Relaxed structures: Fd-3m Bi2Sn2O7(110) on Fd-3m Gd2Ti2O7(110)

1 cell of Bi2Sn2O7(110) on 1 of Gd2Ti2O7(110), with [1-10] along [1-10]; the film is strained by −4.5% and −4.5% in the plane and +5.6% along its normal. The learned potential PET-MAD placed the film on the substrate, for up to three pairs of terminations. DFT then relaxed up to 6 Å on each side of the interface, with the rest of the substrate held and the rest of the film rigid, and the same atoms of each slab alone.

The strained slab of Fd-3m Bi2Sn2O7(110) alone (20 Bi, 70 O and 20 Sn atoms), relaxed in r2SCAN+rVV10:
110
Lattice="7.1646 0 0 0 10.1322 0 0 0 33.6" pbc="T T F"
O 2.28 7.379 6.604
O 5.36 7.665 6.688
Bi 7.021 9.142 6.785
Sn 3.702 8.723 7.079
O 2.288 0.017 7.198
O 5.106 0.079 7.259
O 0.077 1.117 8.13
Bi 1.882 6.532 8.505
O 0.267 8.253 8.643
O 3.679 2.249 8.694
Sn 1.953 1.212 8.761
O 6.881 4.559 8.792
Sn 5.412 1.308 8.866
O 3.667 5.161 8.873
Bi 5.534 6.191 8.977
O 3.442 8.04 8.971
O 1.556 2.669 10.116
O 5.15 10.033 10.244
O 2.04 0.073 10.415
O 5.744 2.409 10.531
Bi 3.441 3.809 10.579
Sn 0.001 3.818 10.694
Bi 0.034 8.804 10.9
Sn 3.572 8.925 10.853
O 5.723 5.173 11.106
O 1.541 5.015 11.191
O 2.061 7.641 11.203
O 5.071 7.667 11.261
O 7.13 3.067 12.746
Sn 1.829 6.324 12.718
Sn 5.386 6.327 12.739
O 3.611 5.463 12.825
O 0.027 7.189 12.792
O 3.528 9.724 12.77
Bi 5.532 1.48 12.894
O 0.106 9.974 12.883
Bi 1.939 1.22 13.033
O 3.671 2.688 12.963
O 1.53 5.077 14.287
O 5.71 5.091 14.306
O 2.121 7.62 14.303
O 5.124 7.63 14.288
Bi 3.594 4.028 14.69
Bi 0.023 8.68 14.658
Sn 0.036 3.867 14.771
Sn 3.624 8.839 14.757
O 2.169 0.075 15.051
O 5.081 0.063 15.069
O 1.503 2.51 15.069
O 5.762 2.487 15.063
O 0.043 0.394 16.727
Sn 1.832 1.282 16.692
Sn 5.416 1.285 16.692
O 3.625 2.158 16.749
O 7.161 4.643 16.729
O 3.586 8.092 16.729
O 3.628 4.994 16.969
Bi 5.452 6.32 17.01
Bi 1.874 6.41 17.013
O 0.045 7.745 16.96
O 5.113 0.011 18.249
O 1.542 2.564 18.25
O 2.127 0.025 18.267
O 5.704 2.554 18.265
Bi 3.605 3.614 18.62
Sn 0.042 3.773 18.719
Sn 3.618 8.933 18.733
Bi 0.012 9.094 18.652
O 1.499 5.129 19.031
O 5.751 5.141 19.012
O 2.18 7.554 19.025
O 5.085 7.576 19.031
O 0.004 3.026 20.691
O 3.626 5.46 20.689
Sn 5.415 6.348 20.654
Sn 1.834 6.351 20.654
O 0.043 7.224 20.711
O 3.579 9.709 20.691
O 3.627 2.679 20.922
O 0.045 10.06 20.931
Bi 1.87 1.254 20.972
Bi 5.456 1.343 20.974
O 1.544 5.087 22.233
O 2.111 7.669 22.161
O 5.104 7.655 22.168
O 5.719 5.124 22.259
Bi 0.072 8.611 22.563
Sn 3.617 8.87 22.624
Sn 0.05 3.87 22.741
Bi 3.557 4.061 22.68
O 5.79 2.449 22.933
O 2.119 0.076 23.001
O 5.125 0.012 23.119
O 1.562 2.544 23.055
O 3.499 8.05 24.51
Sn 1.999 1.276 24.633
Sn 5.419 1.356 24.604
Bi 5.666 6.265 24.615
O 3.693 2.308 24.733
O 6.955 4.532 24.658
O 3.837 5.293 24.8
O 0.485 8.273 24.928
Bi 2.022 6.482 25.166
O 0.124 1.164 25.276
O 2.355 0.084 26.218
O 5.193 0.14 26.215
Sn 3.801 8.797 26.376
O 5.482 7.698 26.676
Bi 0.018 9.236 26.683
O 2.449 7.453 27
